Relaxed point defects in Mg2NaGaTe4 (Pnma)

Each is one defect in a periodic cell, named by the atoms that it adds and removes. Nearby atoms may have rearranged, and its site needn't be the most stable one. Unless it was free, the lattice is the bulk crystal's, which may come from another functional.

Mg in place of one Na atom (Ga8Mg17Na7Te32, charge +1), relaxed in r2SCAN+rVV10:
64
Lattice="0 9.3924 -7.3666 0 9.3924 7.3666 15.4636 0 0" pbc="T T T"
Mg 10.121 9.386 -6.158
Te 5.003 9.681 -5.759
Te 12.758 9.592 -5.292
Te 9.001 7.043 -5.151
Te 0.899 11.78 -5.171
Mg 2.366 9.43 -4.828
Ga 6.221 11.787 -4.808
Na 5.972 7.047 -4.483
Na 9.477 11.745 -2.936
Mg 13.111 4.719 -2.525
Ga 9.288 7.043 -2.529
Mg 13.112 9.371 -2.526
Mg 13.056 14.12 -2.477
Te 14.623 7.046 -2.228
Te 6.471 11.75 -2.199
Te 2.752 4.879 -2.051
Te 2.748 9.211 -2.052
Te 2.686 14.267 -2.046
Te 10.467 4.902 -1.64
Te 10.467 9.185 -1.643
Te 10.402 14.291 -1.578
Te 6.854 7.044 -1.471
Te 14.048 2.347 -1.425
Te 14.049 11.741 -1.426
Mg 5.38 4.691 -1.17
Ga 1.589 7.044 -1.169
Mg 5.374 9.395 -1.166
Mg 5.31 14.057 -1.159
Ga 1.557 16.435 -1.141
Na 1.561 2.357 -0.827
Na 1.561 11.732 -0.825
Na 13.757 7.046 0.75
Na 13.861 16.436 0.827
Mg 10.136 4.656 1.117
Mg 10.137 9.436 1.112
Ga 13.898 2.374 1.199
Ga 13.9 11.715 1.199
Mg 10.119 14.093 1.208
Te 1.287 7.044 1.446
Te 8.616 2.355 1.454
Te 8.614 11.734 1.454
Te 1.391 16.435 1.48
Te 5.005 13.803 1.61
Te 5.079 4.635 1.663
Te 5.08 9.452 1.668
Te 12.728 4.519 2.109
Te 12.724 9.573 2.109
Te 12.757 13.888 2.076
Te 9.122 7.047 2.23
Te 0.9 11.696 2.2
Mg 2.374 4.746 2.55
Mg 2.369 14.049 2.54
Mg 6.334 7.043 2.552
Mg 2.372 9.34 2.552
Ga 6.22 11.693 2.561
Na 9.488 11.737 4.428
Ga 9.257 7.044 4.909
Mg 13.056 9.362 4.89
Te 14.58 7.045 5.181
Te 6.477 11.725 5.169
Te 2.688 9.21 5.321
Te 6.629 7.043 5.398
Te 10.402 9.189 5.788
Mg 5.31 9.423 6.206

Mg in place of one Ga atom (Ga7Mg17Na8Te32, charge -1), relaxed in r2SCAN+rVV10:
64
Lattice="0 9.3924 -7.3666 0 9.3924 7.3666 15.4636 0 0" pbc="T T T"
Mg 10.197 9.457 -6.201
Te 4.926 9.464 -5.82
Te 12.826 9.585 -5.308
Te 0.952 11.739 -5.158
Te 9.177 7.074 -5.124
Mg 2.366 9.31 -4.879
Mg 6.12 11.737 -4.882
Na 6.168 7.076 -4.534
Na 9.237 11.741 -2.857
Mg 13.137 4.672 -2.557
Ga 9.333 7.088 -2.498
Mg 13.079 9.416 -2.534
Mg 13.074 14.061 -2.533
Te 14.562 7.061 -2.277
Te 2.666 4.917 -2.112
Te 2.736 9.161 -2.09
Te 6.33 11.74 -2.118
Te 2.744 14.324 -2.095
Te 10.537 4.957 -1.602
Te 10.459 9.26 -1.58
Te 10.456 14.226 -1.58
Te 14.222 2.35 -1.46
Te 6.876 7.054 -1.511
Te 14.187 11.739 -1.478
Te 6.88 16.431 -1.505
Mg 5.283 4.773 -1.164
Ga 1.515 7.057 -1.178
Ga 1.515 16.419 -1.175
Mg 5.36 9.388 -1.138
Mg 5.368 14.094 -1.14
Na 1.747 11.747 -0.863
Na 1.821 2.348 -0.746
Na 13.643 7.055 0.653
Na 13.646 16.419 0.663
Ga 13.948 11.74 1.141
Ga 13.991 2.348 1.173
Mg 10.195 4.632 1.167
Mg 10.112 9.429 1.211
Mg 10.106 14.05 1.21
Te 1.17 7.067 1.428
Te 1.172 16.406 1.432
Te 8.725 2.349 1.465
Te 4.937 4.625 1.551
Te 5.008 9.557 1.637
Te 5.01 13.922 1.634
Te 8.698 11.739 1.848
Te 12.769 9.602 2.047
Te 12.764 13.873 2.048
Te 12.824 4.501 2.06
Te 0.937 11.74 2.129
Te 9.175 7.012 2.241
Mg 2.373 4.775 2.482
Mg 2.353 9.352 2.482
Ga 6.127 11.74 2.522
Mg 2.36 14.125 2.486
Na 6.166 7.022 2.844
Mg 13.146 9.415 4.811
Ga 9.334 7.007 4.867
Na 9.205 11.741 4.939
Te 14.56 7.022 5.098
Te 6.179 11.741 5.147
Te 2.659 9.168 5.253
Te 10.543 9.136 5.762
Mg 5.275 9.316 6.199

Ga in place of one Te atom (Ga9Mg16Na8Te31, charge +1), relaxed in r2SCAN+rVV10:
64
Lattice="0 9.3924 -7.3666 0 9.3924 7.3666 15.4636 0 0" pbc="T T T"
Mg 10.082 9.376 -6.162
Ga 4.348 10.372 -5.606
Te 12.704 9.57 -5.252
Te 8.816 7.111 -5.082
Te 0.649 11.806 -4.994
Mg 1.925 9.353 -4.889
Ga 6.487 11.144 -4.626
Na 5.724 7.196 -4.251
Na 9.677 11.835 -2.986
Mg 13.157 4.791 -2.484
Ga 9.232 7.047 -2.475
Mg 13.039 9.401 -2.464
Mg 13.07 14.159 -2.523
Te 3.003 9.177 -2.259
Te 14.667 7.144 -2.155
Te 2.72 4.894 -2.133
Te 2.807 14.339 -2.111
Te 6.684 11.692 -2.015
Te 10.493 4.935 -1.632
Te 10.392 9.211 -1.606
Te 6.785 16.44 -1.644
Te 10.47 14.365 -1.517
Te 14.105 2.387 -1.413
Te 14.019 11.787 -1.422
Te 6.807 6.939 -1.319
Ga 1.695 7.125 -1.256
Mg 5.431 14.034 -1.17
Ga 1.572 16.44 -1.182
Mg 5.294 4.565 -1.138
Na 1.591 11.691 -1.086
Mg 5.519 9.399 -0.956
Na 1.615 2.506 -0.605
Na 13.608 16.474 0.576
Na 14.02 7.086 0.929
Mg 10.092 4.784 1.118
Ga 13.747 2.382 1.197
Mg 10.131 9.424 1.16
Ga 13.858 11.806 1.197
Mg 10.087 14.212 1.268
Te 1.594 7.134 1.384
Te 1.175 16.329 1.415
Te 8.688 2.38 1.461
Te 4.725 3.797 1.537
Te 8.705 11.799 1.525
Te 5.058 13.96 1.606
Te 5.057 9.595 1.866
Te 0.936 11.75 1.981
Te 12.672 4.573 2.08
Te 12.75 9.623 2.079
Te 12.751 13.982 2.119
Te 9.065 7.099 2.241
Mg 2.27 4.702 2.534
Na 6.107 6.464 2.526
Mg 2.396 14.048 2.456
Ga 6.296 11.87 2.557
Mg 2.323 9.483 2.696
Na 9.552 11.729 4.49
Mg 5.389 9.225 4.796
Mg 13.106 9.421 4.843
Ga 9.296 7.067 4.859
Te 14.659 7.077 5.009
Te 6.534 11.722 5.166
Te 2.708 9.317 5.489
Te 10.496 9.175 5.807

Ga in place of one Te atom (Ga9Mg16Na8Te31, charge +3), relaxed in r2SCAN+rVV10:
64
Lattice="0 9.3924 -7.3666 0 9.3924 7.3666 15.4636 0 0" pbc="T T T"
Mg 10.119 9.424 -6.159
Te 5.055 9.568 -5.768
Te 12.836 9.548 -5.283
Te 9.328 7.015 -5.086
Ga 6.155 11.746 -4.797
Na 6.344 6.958 -4.708
Mg 2.671 8.763 -4.748
Ga 1.068 11.75 -3.342
Na 9.34 11.737 -2.862
Mg 13.095 4.698 -2.63
Ga 9.385 7.066 -2.463
Mg 13.087 9.473 -2.472
Mg 13.086 13.998 -2.473
Te 14.543 7.092 -2.368
Te 6.36 11.739 -2.197
Te 2.762 5.161 -2.066
Te 2.568 9.379 -2.056
Te 2.578 14.087 -2.053
Na 1.732 2.327 -1.646
Te 10.524 4.899 -1.557
Te 6.876 7.06 -1.607
Te 6.89 16.42 -1.587
Te 14.147 2.342 -1.471
Te 10.488 9.24 -1.537
Te 14.395 11.737 -1.457
Te 10.489 14.23 -1.538
Mg 5.348 9.335 -1.26
Mg 5.361 14.144 -1.255
Mg 5.373 4.776 -1.168
Ga 1.382 7.149 -1.121
Ga 1.388 16.313 -1.118
Na 2.96 11.736 0.007
Na 13.048 7.046 0.334
Na 13.072 16.433 0.341
Ga 13.287 2.343 0.924
Mg 10.125 4.65 1.212
Mg 10.134 9.506 1.238
Ga 14.078 11.74 1.227
Mg 10.133 13.967 1.235
Te 8.578 2.343 1.468
Te 0.933 7.076 1.457
Te 4.882 9.579 1.514
Te 4.886 13.91 1.518
Te 0.931 16.384 1.46
Te 5.079 4.547 1.612
Te 8.537 11.737 1.596
Te 12.826 9.603 1.976
Te 12.822 13.874 1.98
Te 12.847 4.535 2.081
Te 9.329 7.06 2.284
Te 0.973 11.731 2.382
Ga 6.043 11.743 2.457
Mg 2.672 5.302 2.616
Mg 2.285 9.251 2.563
Mg 2.288 14.209 2.57
Na 6.341 7.163 2.69
Mg 13.098 9.379 4.733
Na 9.161 11.74 4.703
Ga 9.393 7.017 4.906
Te 14.55 6.985 4.998
Te 6.11 11.743 5.077
Te 2.776 8.898 5.291
Te 10.526 9.188 5.807
Mg 5.38 9.313 6.194

Ga in place of one Te atom (Ga9Mg16Na8Te31, charge -1), loosely relaxed in r2SCAN+rVV10:
64
Lattice="0 9.3924 -7.3666 0 9.3924 7.3666 15.4636 0 0" pbc="T T T"
Mg 10.066 9.375 -6.219
Te 5.074 9.566 -5.765
Te 12.686 9.565 -5.309
Te 8.98 7.044 -5.126
Te 0.825 11.615 -5.118
Mg 2.431 9.344 -4.87
Ga 6.186 11.754 -4.865
Na 5.967 7.041 -4.36
Na 9.4 11.745 -2.863
Mg 13.129 14.103 -2.56
Mg 13.077 4.744 -2.525
Ga 9.234 7.042 -2.493
Mg 13.08 9.347 -2.527
Te 14.585 7.045 -2.234
Te 6.426 11.72 -2.237
Te 2.714 4.956 -2.127
Te 2.713 9.13 -2.127
Te 2.736 14.207 -2.011
Te 10.437 4.897 -1.621
Te 10.44 9.186 -1.622
Te 10.494 14.307 -1.626
Te 6.823 16.433 -1.571
Te 14.127 2.357 -1.471
Te 14.12 11.736 -1.471
Te 6.817 7.04 -1.409
Mg 5.276 4.679 -1.174
Mg 5.274 9.403 -1.173
Mg 5.375 14.063 -1.174
Ga 1.642 16.434 -1.214
Ga 1.493 7.041 -0.84
Na 1.694 11.619 -0.75
Na 1.699 2.466 -0.744
Na 13.811 16.438 0.713
Na 14.01 7.049 0.771
Mg 10.063 14.106 1.148
Ga 13.892 2.305 1.15
Mg 10.141 4.714 1.155
Mg 10.14 9.375 1.153
Ga 13.89 11.789 1.152
Te 1.32 16.437 1.393
Te 8.657 2.367 1.496
Te 8.651 11.723 1.496
Te 4.888 4.431 1.604
Te 4.886 9.647 1.606
Te 5.069 13.906 1.6
Ga 1.737 7.044 1.691
Te 12.794 4.524 2.026
Te 12.789 9.572 2.028
Te 12.685 13.922 2.058
Te 9.033 7.044 2.211
Te 0.828 11.866 2.241
Ga 6.181 11.718 2.5
Mg 2.428 14.137 2.499
Mg 2.217 4.619 2.572
Mg 2.211 9.468 2.575
Na 5.972 7.041 2.788
Na 9.4 11.735 4.502
Ga 9.285 7.044 4.83
Mg 13.132 9.382 4.808
Te 14.69 7.046 4.99
Te 6.425 11.753 5.127
Te 2.738 9.269 5.356
Te 10.493 9.175 5.738
Mg 5.376 9.411 6.193

Ga in place of one Te atom (Ga9Mg16Na8Te31, charge -3), loosely relaxed in r2SCAN+rVV10:
64
Lattice="0 9.3924 -7.3666 0 9.3924 7.3666 15.4636 0 0" pbc="T T T"
Mg 9.964 9.305 -6.229
Te 4.915 9.616 -5.742
Te 12.558 9.546 -5.427
Te 8.75 7.042 -5.128
Mg 2.15 9.558 -4.88
Ga 0.677 11.741 -4.919
Ga 6.136 11.74 -4.87
Na 5.734 7.092 -4.266
Na 9.528 11.74 -2.917
Mg 13.214 9.457 -2.741
Mg 13.215 14.02 -2.74
Te 14.814 11.738 -2.566
Mg 13.075 4.733 -2.505
Ga 9.294 7.1 -2.548
Te 6.465 11.741 -2.227
Te 14.59 7.078 -2.053
Te 2.854 9.109 -2.13
Te 2.858 14.365 -2.13
Te 2.709 4.8 -2.018
Te 10.403 4.935 -1.625
Te 10.582 9.199 -1.607
Te 10.585 14.282 -1.608
Te 14.032 2.351 -1.494
Te 6.877 7.049 -1.385
Te 6.879 16.433 -1.379
Mg 5.373 4.65 -1.128
Ga 1.615 7.042 -1.141
Mg 5.403 9.41 -1.081
Mg 5.407 14.071 -1.077
Ga 1.617 16.434 -1.143
Na 1.819 11.739 -0.832
Na 1.468 2.347 -0.475
Ga 13.61 11.74 0.594
Na 13.969 7.048 1.03
Na 13.972 16.431 1.026
Mg 9.961 4.783 1.136
Ga 14.027 2.35 1.238
Mg 10.131 9.274 1.199
Mg 10.131 14.206 1.199
Te 8.673 11.74 1.399
Te 8.581 2.347 1.504
Te 1.553 7.121 1.489
Te 1.555 16.364 1.489
Te 4.924 4.476 1.623
Te 5.035 9.612 1.685
Te 5.032 13.863 1.689
Te 12.554 4.541 1.939
Te 0.767 11.742 2.027
Te 8.752 7.047 2.241
Te 12.657 9.499 2.168
Te 12.658 13.983 2.166
Mg 2.157 4.53 2.483
Mg 2.352 9.587 2.546
Ga 6.289 11.737 2.538
Mg 2.351 13.896 2.546
Na 5.738 6.997 3.105
Na 9.727 11.741 4.283
Ga 9.296 6.992 4.822
Mg 13.078 9.358 4.863
Te 6.59 11.739 5.166
Te 14.595 7.008 5.303
Te 2.708 9.286 5.35
Te 10.406 9.157 5.744
Mg 5.371 9.437 6.241

Ga in place of one Te atom (Ga9Mg16Na8Te31, charge +2, atomic moments summing to 0.5 μB), relaxed in r2SCAN+rVV10:
64
Lattice="0 9.3924 -7.3666 0 9.3924 7.3666 15.4636 0 0" pbc="T T T"
Mg 10.127 9.327 -6.152
Ga 3.806 10.336 -5.82
Te 12.812 9.545 -5.229
Te 0.883 11.581 -5.175
Te 8.82 7.082 -5.106
Ga 6.281 11.41 -4.723
Na 5.709 7.21 -4.317
Mg 0.757 8.988 -4.08
Na 9.501 11.864 -2.968
Mg 13.184 4.868 -2.569
Ga 9.249 7.03 -2.51
Mg 13.147 14.159 -2.507
Mg 12.958 9.516 -2.393
Te 14.753 7.285 -2.202
Te 2.941 9.21 -2.21
Te 2.736 4.926 -2.11
Te 6.524 11.661 -2.094
Te 2.755 14.318 -2.012
Te 6.848 16.41 -1.676
Te 10.548 4.951 -1.649
Te 10.331 9.244 -1.648
Te 10.543 14.329 -1.556
Te 14.019 2.431 -1.439
Te 14.208 11.807 -1.443
Te 6.826 6.93 -1.35
Mg 5.341 4.556 -1.207
Mg 5.415 14.068 -1.172
Ga 1.595 16.502 -1.189
Ga 1.784 7.131 -1.121
Mg 5.493 9.338 -0.957
Na 1.5 2.485 -0.883
Na 1.766 11.687 -0.757
Na 13.862 16.46 0.623
Na 13.983 7.127 0.965
Mg 10.145 4.689 1.106
Mg 10.111 9.433 1.121
Ga 13.843 2.362 1.174
Ga 13.908 11.819 1.177
Mg 10.107 14.21 1.212
Te 8.624 2.303 1.429
Te 8.663 11.809 1.382
Te 1.464 16.444 1.433
Te 4.756 3.929 1.498
Te 1.547 7.06 1.487
Te 5.037 13.932 1.605
Te 5.076 9.578 1.855
Te 12.724 9.674 2.047
Te 12.766 4.531 2.083
Te 12.786 14.012 2.055
Te 9.205 7.056 2.228
Te 0.886 11.736 2.223
Na 6.223 6.559 2.42
Ga 6.313 11.868 2.539
Mg 2.388 14.049 2.478
Mg 2.289 4.63 2.645
Mg 2.361 9.449 2.721
Na 9.63 11.746 4.356
Ga 9.364 7.044 4.849
Mg 5.494 9.219 4.784
Mg 13.088 9.436 4.815
Te 14.69 7.132 5.011
Te 6.621 11.718 5.138
Te 2.823 9.327 5.522
Te 10.495 9.191 5.799

Ga in place of one Te atom (Ga9Mg16Na8Te31, charge +4, atomic moments summing to 0.6 μB), relaxed in r2SCAN+rVV10:
64
Lattice="0 9.3924 -7.3666 0 9.3924 7.3666 15.4636 0 0" pbc="T T T"
Mg 10.103 9.442 -6.168
Te 5.057 9.545 -5.751
Te 12.847 9.533 -5.354
Te 9.334 7.015 -5.105
Mg 2.678 8.706 -4.769
Ga 6.14 11.737 -4.795
Na 6.36 6.96 -4.65
Na 9.344 11.74 -2.87
Ga 1.21 11.735 -2.739
Mg 13.098 4.668 -2.64
Mg 13.081 9.443 -2.564
Mg 13.084 14.028 -2.564
Ga 9.41 7.066 -2.486
Te 14.54 7.077 -2.401
Te 6.369 11.738 -2.196
Te 2.814 5.262 -2.088
Te 2.562 14.071 -2.05
Te 2.567 9.399 -2.05
Na 1.836 2.337 -1.697
Te 10.529 4.89 -1.571
Te 6.921 7.063 -1.564
Te 10.515 9.239 -1.551
Te 6.925 16.408 -1.565
Te 14.214 2.343 -1.497
Te 10.519 14.236 -1.55
Te 14.311 11.734 -1.443
Mg 5.427 9.346 -1.205
Mg 5.426 14.129 -1.209
Mg 5.409 4.783 -1.149
Ga 1.316 7.128 -1.083
Ga 1.313 16.343 -1.081
Na 3.12 11.738 0.089
Na 12.774 7.05 0.182
Na 12.774 16.429 0.184
Ga 13.294 2.345 0.88
Mg 10.112 4.635 1.2
Mg 10.123 9.522 1.227
Mg 10.125 13.955 1.227
Ga 14.055 11.74 1.31
Te 8.55 2.346 1.452
Te 0.869 7.098 1.48
Te 8.503 11.74 1.536
Te 4.89 13.925 1.546
Te 0.866 16.378 1.482
Te 5.059 4.539 1.619
Te 4.891 9.551 1.552
Te 12.859 4.552 2.012
Te 12.827 9.571 1.958
Te 12.828 13.907 1.962
Te 9.345 7.062 2.258
Te 1 11.74 2.343
Ga 6.041 11.739 2.476
Mg 2.681 5.383 2.6
Mg 2.272 9.246 2.564
Mg 2.277 14.233 2.569
Na 6.376 7.125 2.713
Na 9.173 11.741 4.644
Mg 13.097 9.413 4.723
Ga 9.413 7.015 4.878
Te 14.54 7.005 4.967
Te 6.108 11.738 5.09
Te 2.819 8.804 5.269
Te 10.526 9.193 5.793
Mg 5.411 9.298 6.214

Ga in place of one Te atom (Ga9Mg16Na8Te31, charge -2, atomic moments summing to 0.3 μB), loosely relaxed in r2SCAN+rVV10:
64
Lattice="0 9.3924 -7.3666 0 9.3924 7.3666 15.4636 0 0" pbc="T T T"
Mg 9.987 9.302 -6.233
Te 4.975 9.622 -5.765
Te 12.597 9.531 -5.423
Te 8.765 7.05 -5.131
Ga 0.574 11.74 -4.884
Ga 6.191 11.74 -4.862
Mg 2.333 9.598 -4.817
Na 5.746 7.089 -4.26
Na 9.489 11.74 -2.916
Mg 13.191 9.452 -2.715
Mg 13.188 14.027 -2.711
Ga 9.295 7.096 -2.551
Mg 13.054 4.754 -2.505
Te 14.808 11.739 -2.517
Te 6.452 11.741 -2.226
Te 14.594 7.081 -2.069
Te 2.821 9.142 -2.07
Te 2.822 14.329 -2.064
Te 2.725 4.815 -2.042
Te 10.392 4.925 -1.627
Te 10.571 9.204 -1.609
Te 10.567 14.278 -1.608
Te 13.989 2.351 -1.484
Te 6.881 7.051 -1.384
Te 6.879 16.43 -1.386
Mg 5.394 4.648 -1.166
Ga 1.604 7.016 -1.138
Mg 5.413 9.407 -1.078
Mg 5.415 14.073 -1.074
Ga 1.605 16.457 -1.136
Na 1.795 11.734 -0.727
Na 1.446 2.35 -0.644
Ga 13.644 11.74 0.631
Na 13.923 7.09 0.988
Na 13.924 16.385 0.985
Mg 9.982 4.787 1.131
Ga 13.939 2.349 1.203
Mg 10.117 9.291 1.195
Mg 10.112 14.193 1.195
Te 8.633 11.741 1.356
Te 8.621 2.348 1.497
Te 1.513 7.017 1.499
Te 1.518 16.462 1.504
Te 4.976 4.466 1.603
Te 5.011 9.608 1.68
Te 5.016 13.873 1.685
Te 12.591 4.552 1.946
Te 0.751 11.743 2.12
Te 8.769 7.044 2.238
Te 12.648 9.525 2.171
Te 12.642 13.952 2.171
Mg 2.326 9.536 2.526
Ga 6.269 11.739 2.534
Mg 2.332 13.945 2.526
Mg 2.335 4.491 2.553
Na 5.752 7.005 3.1
Na 9.785 11.743 4.207
Ga 9.295 6.995 4.819
Mg 13.054 9.337 4.864
Te 6.617 11.741 5.152
Te 14.597 7.007 5.29
Te 2.722 9.268 5.325
Te 10.391 9.167 5.74
Mg 5.393 9.44 6.199

Ga in place of one Na atom (Ga9Mg16Na7Te32, charge +2), loosely relaxed in r2SCAN+rVV10:
64
Lattice="0 9.3924 -7.3666 0 9.3924 7.3666 15.4636 0 0" pbc="T T T"
Mg 10.123 9.363 -6.169
Te 4.978 9.799 -5.752
Te 12.756 9.601 -5.307
Te 8.944 7.049 -5.186
Te 0.888 11.822 -5.168
Mg 2.349 9.474 -4.784
Ga 6.294 11.829 -4.759
Na 5.893 7.045 -4.497
Na 9.606 11.744 -3.034
Ga 9.289 7.047 -2.573
Mg 13.132 4.733 -2.545
Mg 13.134 9.356 -2.55
Mg 13.038 14.145 -2.441
Te 14.666 7.045 -2.257
Te 6.58 11.76 -2.163
Te 2.796 4.868 -2.015
Te 2.787 9.217 -2.017
Te 2.672 14.253 -2.021
Te 10.483 4.92 -1.68
Te 10.483 9.174 -1.682
Te 10.356 14.295 -1.597
Te 6.879 7.044 -1.493
Te 13.987 2.35 -1.41
Te 13.984 11.736 -1.409
Mg 5.436 4.696 -1.197
Ga 1.616 7.041 -1.158
Mg 5.429 9.387 -1.198
Mg 5.276 13.984 -1.144
Ga 1.571 16.433 -1.1
Na 1.499 2.38 -0.848
Na 1.496 11.707 -0.848
Na 13.732 7.046 0.701
Na 13.945 16.432 0.9
Mg 10.119 4.651 1.057
Mg 10.118 9.443 1.055
Ga 13.868 2.413 1.212
Ga 13.865 11.673 1.214
Mg 10.118 14.124 1.197
Te 8.616 2.355 1.396
Te 1.253 7.041 1.447
Te 8.612 11.737 1.388
Te 1.484 16.433 1.518
Te 4.977 13.684 1.622
Te 5.157 4.772 1.696
Te 5.156 9.317 1.698
Te 12.68 4.557 2.137
Te 12.674 9.531 2.14
Te 12.75 13.875 2.064
Te 8.941 7.047 2.195
Te 0.887 11.653 2.194
Mg 2.359 4.788 2.583
Ga 6.303 7.046 2.646
Mg 2.353 9.294 2.583
Ga 6.295 11.652 2.611
Mg 2.349 14.002 2.585
Na 9.609 11.747 4.323
Ga 9.232 7.048 4.905
Mg 13.036 9.334 4.931
Te 14.592 7.044 5.223
Te 6.582 11.715 5.205
Te 6.573 7.045 5.337
Te 2.669 9.223 5.344
Te 10.351 9.196 5.77
Mg 5.274 9.492 6.217

Ga in place of one Na atom (Ga9Mg16Na7Te32, charge +1, atomic moments summing to 0.6 μB), relaxed in r2SCAN+rVV10:
64
Lattice="0 9.3924 -7.3666 0 9.3924 7.3666 15.4636 0 0" pbc="T T T"
Mg 10.109 9.36 -6.171
Te 5.008 9.626 -5.782
Te 12.739 9.591 -5.284
Te 0.893 11.774 -5.177
Te 8.955 7.046 -5.143
Mg 2.379 9.434 -4.83
Ga 6.232 11.716 -4.812
Na 5.933 7.045 -4.396
Na 9.543 11.741 -2.998
Mg 13.1 4.727 -2.517
Ga 9.261 7.046 -2.52
Mg 13.1 9.363 -2.519
Mg 13.05 14.131 -2.462
Te 14.62 7.046 -2.208
Te 6.516 11.73 -2.204
Te 2.768 4.879 -2.051
Te 2.769 9.207 -2.053
Te 2.686 14.26 -2.057
Te 10.458 4.907 -1.642
Te 10.458 9.184 -1.643
Te 10.388 14.294 -1.592
Te 14.022 2.347 -1.415
Te 6.862 7.042 -1.4
Te 14.018 11.739 -1.413
Ga 1.599 7.043 -1.172
Mg 5.316 14.03 -1.194
Mg 5.394 4.68 -1.142
Mg 5.392 9.405 -1.143
Ga 1.578 16.435 -1.146
Na 1.545 2.365 -0.85
Na 1.542 11.722 -0.851
Na 13.773 7.047 0.787
Na 13.906 16.437 0.888
Mg 10.113 4.641 1.105
Mg 10.115 9.45 1.106
Ga 13.882 2.375 1.209
Ga 13.883 11.714 1.212
Mg 10.109 14.125 1.196
Te 8.614 2.327 1.423
Te 1.315 7.042 1.444
Te 8.615 11.765 1.423
Te 1.428 16.433 1.475
Te 5.01 13.854 1.587
Te 5.091 4.559 1.687
Te 5.089 9.531 1.684
Te 12.703 4.519 2.122
Te 12.702 9.571 2.124
Te 12.741 13.891 2.084
Te 9.101 7.046 2.217
Te 0.893 11.701 2.191
Mg 2.382 4.733 2.54
Mg 2.38 9.351 2.541
Mg 2.382 14.041 2.537
Ga 6.307 7.047 2.557
Ga 6.233 11.763 2.554
Na 9.541 11.74 4.372
Ga 9.253 7.045 4.886
Mg 13.048 9.349 4.908
Te 14.579 7.045 5.222
Te 6.518 11.748 5.161
Te 2.689 9.217 5.311
Te 6.626 7.042 5.378
Te 10.385 9.189 5.775
Mg 5.317 9.449 6.172

Ga in place of one Mg atom (Ga9Mg15Na8Te32, charge -1), relaxed in r2SCAN+rVV10:
64
Lattice="0 9.3924 -7.3666 0 9.3924 7.3666 15.4636 0 0" pbc="T T T"
Mg 9.965 9.297 -6.254
Te 5.04 9.581 -5.785
Te 12.555 9.466 -5.338
Te 8.939 6.982 -5.106
Mg 2.392 9.273 -4.895
Ga 6.21 11.735 -4.861
Te 0.617 11.358 -4.833
Na 5.928 7.003 -4.403
Na 9.488 11.697 -2.9
Mg 13.198 9.4 -2.623
Mg 13.141 14.081 -2.551
Mg 13.151 4.678 -2.488
Ga 9.334 7.046 -2.495
Te 2.777 14.339 -2.381
Te 14.658 7.045 -2.309
Te 6.478 11.749 -2.232
Te 2.822 9.262 -2.126
Te 2.745 4.967 -1.917
Te 10.511 4.895 -1.577
Te 10.565 9.164 -1.599
Te 10.497 14.288 -1.632
Te 14.228 2.32 -1.427
Te 6.899 7.059 -1.449
Te 14.151 11.738 -1.401
Te 6.868 16.428 -1.448
Ga 1.652 16.4 -1.297
Mg 5.415 9.413 -1.152
Mg 5.304 14.088 -1.231
Mg 5.418 4.694 -1.107
Ga 1.575 7.211 -1.106
Na 1.738 11.873 -0.822
Na 1.746 2.413 -0.423
Na 13.653 7.077 0.676
Na 13.877 16.401 0.836
Mg 10.083 14.099 1.134
Ga 13.866 2.175 1.189
Mg 10.142 4.669 1.198
Mg 10.083 9.382 1.151
Ga 13.855 11.754 1.209
Te 1.42 16.34 1.342
Te 1.12 7.462 1.426
Te 8.653 2.316 1.48
Te 8.611 11.742 1.452
Te 5.096 4.479 1.621
Te 5.014 9.585 1.62
Te 4.929 13.861 1.568
Te 12.785 4.427 2.053
Ga 2.125 4.688 2.061
Te 12.682 9.61 2.121
Te 12.683 13.905 2.113
Te 9.023 7.023 2.212
Te 0.837 11.868 2.231
Ga 6.167 11.754 2.479
Mg 2.379 9.588 2.551
Mg 2.369 14.12 2.68
Na 5.982 7.014 2.955
Na 9.442 11.761 4.443
Ga 9.292 7.031 4.825
Mg 13.118 9.387 4.877
Te 6.429 11.759 5.099
Te 14.598 7.041 5.183
Te 2.701 9.301 5.336
Te 10.448 9.185 5.728
Mg 5.363 9.404 6.172
